Relaxed structures from a DFT study of a neutral C atom on As's site in clean GaAs(001)-c(4×4)α

They can include metastable forms and reference structures, such as a clean host or a free molecule. Learned potentials proposed many of the starting structures, and made any amorphous part.

A slab (As58CGa51H12), relaxed in r2SCAN+rVV10 with the first 28 atoms held:
122
Lattice="11.2954 0 0 0 11.2954 0 0 0 32.5" pbc="T T F"
H 3.413 0.589 6
H 9.061 0.589 6
H 5.058 2.235 6
H 10.706 2.235 6
H 0.589 3.413 6
H 6.237 3.413 6
H 3.413 6.237 6
H 9.061 6.237 6
H 5.058 7.882 6
H 10.706 7.882 6
H 0.589 9.061 6
H 6.237 9.061 6
As 4.236 1.412 6.994
As 9.883 1.412 6.994
As 1.412 4.236 6.994
As 7.06 4.236 6.994
As 4.236 7.06 6.994
As 9.883 7.06 6.994
As 1.412 9.883 6.994
As 7.06 9.883 6.994
Ga 0 0 8.406
Ga 5.648 0 8.406
Ga 2.824 2.824 8.406
Ga 8.472 2.824 8.406
Ga 0 5.648 8.406
Ga 5.648 5.648 8.406
Ga 2.824 8.472 8.406
Ga 8.472 8.472 8.406
As 1.419 1.377 9.809
As 7.066 1.378 9.839
As 4.198 4.242 9.814
As 9.851 4.241 9.806
As 1.419 7.024 9.839
As 7.067 7.024 9.802
As 4.199 9.893 9.806
As 9.85 9.895 9.814
Ga 5.579 2.781 11.228
Ga 11.262 2.797 11.202
Ga 8.407 5.585 11.238
Ga 5.618 8.441 11.181
Ga 11.276 8.479 11.227
Ga 2.749 5.55 11.283
Ga 2.765 11.23 11.256
Ga 8.447 11.246 11.285
As 7.005 4.177 12.633
As 4.197 7.023 12.593
As 9.846 7.022 12.591
As 7.002 9.828 12.63
As 4.127 1.387 12.658
As 9.918 1.362 12.659
As 1.366 4.113 12.693
As 1.343 9.897 12.696
Ga 8.464 2.785 14.011
Ga 5.574 5.589 14.017
Ga 11.236 5.591 14.007
Ga 2.8 8.449 14.008
Ga 8.463 8.449 14.014
Ga 5.575 11.252 14.008
Ga 0.19 0.201 14.239
Ga 2.554 2.546 14.235
C 1.375 1.372 15.408
As 7.022 1.363 15.386
As 4.128 4.134 15.369
As 9.902 4.136 15.444
As 1.369 7.017 15.385
As 7.022 7.016 15.41
As 4.13 9.906 15.443
As 9.901 9.907 15.365
Ga 2.548 0.196 16.589
Ga 0.2 2.554 16.585
Ga 5.591 2.781 16.773
Ga 2.776 5.587 16.78
Ga 8.45 5.585 16.816
Ga 5.59 8.455 16.809
Ga 11.255 8.455 16.778
Ga 8.45 11.25 16.786
As 4.14 1.375 18.13
As 9.914 1.364 18.121
As 1.373 4.138 18.137
As 1.363 9.913 18.125
As 7.005 4.167 18.19
As 4.169 7.007 18.184
As 9.863 7.036 18.195
As 7.034 9.86 18.202
Ga 8.478 2.754 19.538
Ga 2.756 8.477 19.537
Ga 2.803 2.801 19.593
Ga 5.536 5.538 19.579
Ga 11.278 5.584 19.558
Ga 8.487 8.484 19.607
Ga 11.235 11.237 19.604
Ga 5.582 11.281 19.558
As 7.001 6.999 20.85
As 1.379 1.377 20.964
As 7.045 1.375 20.99
As 9.916 4.12 20.951
As 1.376 7.045 20.989
As 4.12 9.917 20.951
As 4.169 4.169 21.108
As 9.868 9.868 21.113
Ga 8.4 5.541 22.179
Ga 5.543 8.401 22.177
Ga 2.752 0.055 22.469
Ga 8.563 0.163 22.507
Ga 5.559 2.641 22.472
Ga 0.057 2.754 22.468
Ga 2.641 5.558 22.472
Ga 0.164 8.563 22.506
As 9.78 6.994 23.61
As 6.995 9.78 23.611
As 7.049 4.202 23.821
As 4.203 7.049 23.818
As 4.153 1.365 24.014
As 1.365 4.153 24.014
As 10.082 1.303 24.052
As 1.303 10.08 24.054
Ga 9.261 3.494 24.509
Ga 6.415 6.414 24.488
Ga 3.495 9.26 24.509
As 8.105 8.104 25.107
As 10.807 5.335 25.161
As 5.335 10.807 25.161

A slab (As58CGa51H12), relaxed in r2SCAN+rVV10 with the first 28 atoms held:
122
Lattice="11.2954 0 0 0 11.2954 0 0 0 32.5" pbc="T T F"
H 3.413 0.589 6
H 9.061 0.589 6
H 5.058 2.235 6
H 10.706 2.235 6
H 0.589 3.413 6
H 6.237 3.413 6
H 3.413 6.237 6
H 9.061 6.237 6
H 5.058 7.882 6
H 10.706 7.882 6
H 0.589 9.061 6
H 6.237 9.061 6
As 4.236 1.412 6.994
As 9.883 1.412 6.994
As 1.412 4.236 6.994
As 7.06 4.236 6.994
As 4.236 7.06 6.994
As 9.883 7.06 6.994
As 1.412 9.883 6.994
As 7.06 9.883 6.994
Ga 0 0 8.406
Ga 5.648 0 8.406
Ga 2.824 2.824 8.406
Ga 8.472 2.824 8.406
Ga 0 5.648 8.406
Ga 5.648 5.648 8.406
Ga 2.824 8.472 8.406
Ga 8.472 8.472 8.406
As 1.423 1.374 9.817
As 7.071 1.373 9.816
As 4.198 4.247 9.817
As 9.845 4.246 9.815
As 1.423 7.022 9.816
As 7.07 7.021 9.82
As 4.197 9.895 9.815
As 9.845 9.894 9.817
Ga 5.612 2.787 11.2
Ga 11.257 2.787 11.2
Ga 5.607 8.437 11.202
Ga 11.257 8.433 11.201
Ga 2.752 5.576 11.266
Ga 8.401 5.572 11.267
Ga 2.752 11.222 11.265
Ga 8.398 11.222 11.267
As 4.193 1.367 12.619
As 9.839 1.368 12.62
As 4.188 7.019 12.623
As 9.842 7.012 12.622
As 1.346 4.172 12.662
As 6.998 4.166 12.666
As 1.346 9.818 12.663
As 6.99 9.821 12.665
Ga 2.782 2.766 14.055
Ga 8.428 2.756 14.068
Ga 5.595 5.611 14.055
Ga 11.24 5.603 14.067
Ga 2.772 8.412 14.068
Ga 8.42 8.404 14.054
Ga 5.587 11.257 14.067
Ga 11.236 11.253 14.059
As 9.822 9.829 15.45
As 1.367 1.36 15.462
As 7.012 1.353 15.483
As 4.185 4.192 15.452
As 9.829 4.185 15.467
As 1.36 7.005 15.484
As 7.011 7.004 15.472
As 4.179 9.835 15.467
Ga 5.604 2.801 16.887
Ga 11.25 2.775 16.884
Ga 2.795 5.598 16.895
Ga 8.42 5.587 16.904
Ga 5.592 8.426 16.896
Ga 11.212 8.417 16.89
Ga 2.77 11.245 16.893
Ga 8.412 11.207 16.898
As 9.827 1.344 18.264
As 4.2 1.374 18.272
As 1.371 4.198 18.279
As 6.985 4.216 18.318
As 4.219 6.988 18.312
As 9.788 7.03 18.317
As 1.341 9.825 18.271
As 7.027 9.786 18.323
Ga 2.808 2.806 19.693
Ga 8.431 2.776 19.678
Ga 11.24 5.616 19.687
Ga 2.777 8.427 19.678
Ga 5.614 11.244 19.687
Ga 11.188 11.191 19.701
Ga 5.773 5.775 19.837
Ga 8.211 8.209 19.849
C 6.987 6.986 20.896
As 1.355 1.356 21.023
As 7.034 1.365 21.108
As 4.217 4.219 21.126
As 9.823 4.204 21.063
As 1.365 7.032 21.109
As 4.204 9.824 21.062
As 9.774 9.775 21.127
Ga 8.152 5.789 22.018
Ga 5.789 8.153 22.017
Ga 2.757 0.024 22.526
Ga 5.506 2.651 22.541
Ga 0.027 2.761 22.527
Ga 2.649 5.503 22.543
Ga 8.575 0.102 22.575
Ga 0.101 8.574 22.573
As 9.692 7.006 23.58
As 7.009 9.69 23.581
As 7.014 4.28 23.729
As 4.28 7.013 23.726
As 4.147 1.329 24.074
As 10.047 1.31 24.104
As 1.334 4.142 24.081
As 1.306 10.047 24.104
Ga 9.197 3.525 24.419
Ga 3.52 9.193 24.418
Ga 6.407 6.407 24.633
As 10.723 5.342 25.115
As 5.34 10.717 25.112
As 8.12 8.117 25.172

A slab (As58CGa51H12), relaxed in r2SCAN+rVV10 with the first 28 atoms held:
122
Lattice="11.2954 0 0 0 11.2954 0 0 0 32.5" pbc="T T F"
H 3.413 0.589 6
H 9.061 0.589 6
H 5.058 2.235 6
H 10.706 2.235 6
H 0.589 3.413 6
H 6.237 3.413 6
H 3.413 6.237 6
H 9.061 6.237 6
H 5.058 7.882 6
H 10.706 7.882 6
H 0.589 9.061 6
H 6.237 9.061 6
As 4.236 1.412 6.994
As 9.883 1.412 6.994
As 1.412 4.236 6.994
As 7.06 4.236 6.994
As 4.236 7.06 6.994
As 9.883 7.06 6.994
As 1.412 9.883 6.994
As 7.06 9.883 6.994
Ga 0 0 8.406
Ga 5.648 0 8.406
Ga 2.824 2.824 8.406
Ga 8.472 2.824 8.406
Ga 0 5.648 8.406
Ga 5.648 5.648 8.406
Ga 2.824 8.472 8.406
Ga 8.472 8.472 8.406
As 1.422 1.377 9.813
As 7.072 1.369 9.819
As 4.193 4.247 9.82
As 9.852 4.243 9.816
As 1.42 7.021 9.817
As 7.067 7.028 9.815
As 4.2 9.894 9.813
As 9.844 9.893 9.818
Ga 5.618 2.793 11.2
Ga 11.272 2.792 11.209
Ga 5.615 8.447 11.207
Ga 11.257 8.433 11.201
Ga 2.742 5.575 11.276
Ga 8.397 5.574 11.254
Ga 2.759 11.232 11.257
Ga 8.399 11.215 11.276
As 4.197 1.372 12.614
As 9.845 1.372 12.612
As 4.196 7.021 12.61
As 9.833 7.009 12.61
As 1.354 9.825 12.646
As 1.346 4.171 12.695
As 7 4.176 12.657
As 6.993 9.818 12.693
Ga 2.789 8.424 14.041
Ga 11.247 11.258 14.043
Ga 2.821 2.773 14.081
Ga 8.443 2.769 14.058
Ga 5.589 5.616 14.055
Ga 11.192 5.597 14.081
Ga 8.42 8.372 14.077
Ga 5.594 11.288 14.082
As 1.361 7.007 15.421
As 9.827 9.833 15.424
As 1.371 1.368 15.451
As 7.002 1.423 15.481
As 4.251 4.176 15.488
As 9.766 4.206 15.515
As 7.028 6.942 15.507
As 4.192 9.837 15.459
Ga 2.785 5.602 16.822
Ga 11.221 8.396 16.827
Ga 8.426 11.263 16.824
Ga 11.235 2.78 16.859
Ga 5.607 8.398 16.863
Ga 2.804 11.276 16.871
Ga 5.831 2.994 17.034
Ga 8.18 5.368 17.08
As 4.269 1.44 18.21
As 9.768 1.408 18.244
As 1.381 4.203 18.242
C 6.993 4.163 18.21
As 4.229 6.933 18.25
As 9.785 6.962 18.208
As 1.341 9.83 18.223
As 7.029 9.847 18.243
Ga 8.183 2.995 19.38
Ga 5.786 5.308 19.378
Ga 2.818 2.787 19.646
Ga 11.244 5.629 19.645
Ga 2.782 8.401 19.612
Ga 8.488 8.455 19.643
Ga 5.616 11.282 19.647
Ga 11.203 11.258 19.637
As 6.986 6.928 20.804
As 9.815 4.109 20.892
As 1.371 1.366 20.978
As 7.048 1.448 20.99
As 4.119 9.903 20.988
As 4.252 4.175 21.058
As 1.375 7.037 21.067
As 9.863 9.862 21.132
Ga 8.393 5.549 22.202
Ga 5.538 8.331 22.155
Ga 11.277 2.752 22.409
Ga 2.735 0.053 22.508
Ga 8.557 0.192 22.487
Ga 5.53 2.628 22.497
Ga 2.694 5.515 22.455
Ga 0.157 8.576 22.554
As 9.782 6.996 23.628
As 6.996 9.758 23.559
As 4.215 7.013 23.835
As 1.344 4.109 23.945
As 7.049 4.198 23.854
As 10.076 1.303 24.043
As 4.146 1.351 24.049
As 1.304 10.077 24.1
Ga 9.271 3.503 24.524
Ga 6.436 6.413 24.531
Ga 3.501 9.231 24.496
As 8.115 8.134 25.11
As 5.348 10.769 25.134
As 10.85 5.328 25.152

A slab (As58CGa51H12, net moment 0.2 μB), relaxed in r2SCAN+rVV10 with the first 28 atoms held:
122
Lattice="11.2954 0 0 0 11.2954 0 0 0 32.5" pbc="T T F"
H 3.413 0.589 6
H 9.061 0.589 6
H 5.058 2.235 6
H 10.706 2.235 6
H 0.589 3.413 6
H 6.237 3.413 6
H 3.413 6.237 6
H 9.061 6.237 6
H 5.058 7.882 6
H 10.706 7.882 6
H 0.589 9.061 6
H 6.237 9.061 6
As 4.236 1.412 6.994
As 9.883 1.412 6.994
As 1.412 4.236 6.994
As 7.06 4.236 6.994
As 4.236 7.06 6.994
As 9.883 7.06 6.994
As 1.412 9.883 6.994
As 7.06 9.883 6.994
Ga 0 0 8.406
Ga 5.648 0 8.406
Ga 2.824 2.824 8.406
Ga 8.472 2.824 8.406
Ga 0 5.648 8.406
Ga 5.648 5.648 8.406
Ga 2.824 8.472 8.406
Ga 8.472 8.472 8.406
As 1.418 1.378 9.836
As 7.067 1.377 9.813
As 4.202 4.242 9.81
As 9.846 4.242 9.81
As 1.42 7.025 9.807
As 7.066 7.023 9.834
As 4.201 9.895 9.809
As 9.848 9.892 9.81
Ga 5.614 2.797 11.207
Ga 11.227 2.783 11.222
Ga 2.76 5.586 11.247
Ga 11.268 8.442 11.191
Ga 5.627 8.478 11.218
Ga 8.396 5.549 11.274
Ga 2.798 11.245 11.278
Ga 8.414 11.23 11.262
As 1.35 4.173 12.635
As 4.205 7.027 12.595
As 9.838 7.017 12.591
As 1.361 9.836 12.636
As 4.264 1.355 12.656
As 9.781 1.393 12.659
As 7.019 4.118 12.691
As 6.984 9.889 12.69
Ga 2.809 2.776 14.008
Ga 5.6 5.598 14.009
Ga 11.208 5.58 14.017
Ga 8.437 8.44 14.004
Ga 2.827 8.459 14.02
Ga 11.232 11.267 14.012
Ga 5.832 0.19 14.232
Ga 8.206 2.551 14.234
As 1.377 1.372 15.416
C 7.02 1.365 15.385
As 4.259 4.131 15.416
As 9.771 4.135 15.401
As 1.368 7.017 15.379
As 7.022 7.016 15.413
As 4.26 9.907 15.4
As 9.771 9.908 15.412
Ga 8.196 0.193 16.558
Ga 5.846 2.544 16.553
Ga 11.242 2.794 16.817
Ga 2.798 5.579 16.763
Ga 8.427 5.593 16.829
Ga 5.615 8.448 16.822
Ga 11.233 8.465 16.763
Ga 2.805 11.257 16.824
As 9.773 1.338 18.119
As 4.282 1.403 18.133
As 6.992 4.099 18.126
As 7.05 9.93 18.136
As 1.389 4.209 18.199
As 4.17 7.003 18.181
As 9.863 7.04 18.192
As 1.35 9.843 18.188
Ga 5.539 5.493 19.525
Ga 2.838 2.787 19.564
Ga 8.442 2.768 19.571
Ga 11.276 5.633 19.607
Ga 2.761 8.429 19.588
Ga 8.484 8.53 19.552
Ga 11.196 11.249 19.572
Ga 5.621 11.268 19.59
As 7 7 20.775
As 1.376 1.376 20.918
As 7.045 1.376 21.036
As 9.913 4.131 20.957
As 4.129 9.908 20.958
As 4.174 4.162 21.097
As 1.378 7.043 21.054
As 9.862 9.874 21.102
Ga 8.391 5.575 22.154
Ga 5.562 8.376 22.156
Ga 2.74 0.056 22.451
Ga 8.578 0.162 22.519
Ga 5.545 2.644 22.487
Ga 0.072 2.755 22.452
Ga 2.652 5.531 22.49
Ga 0.153 8.587 22.521
As 9.771 7.008 23.606
As 7.004 9.765 23.599
As 7.05 4.22 23.796
As 4.216 7.039 23.807
As 10.103 1.306 24.048
As 4.132 1.362 24.011
As 1.372 4.133 24.026
As 1.299 10.098 24.06
Ga 9.259 3.494 24.475
Ga 6.417 6.414 24.518
Ga 3.489 9.252 24.475
As 10.801 5.329 25.141
As 8.108 8.109 25.121
As 5.325 10.795 25.133
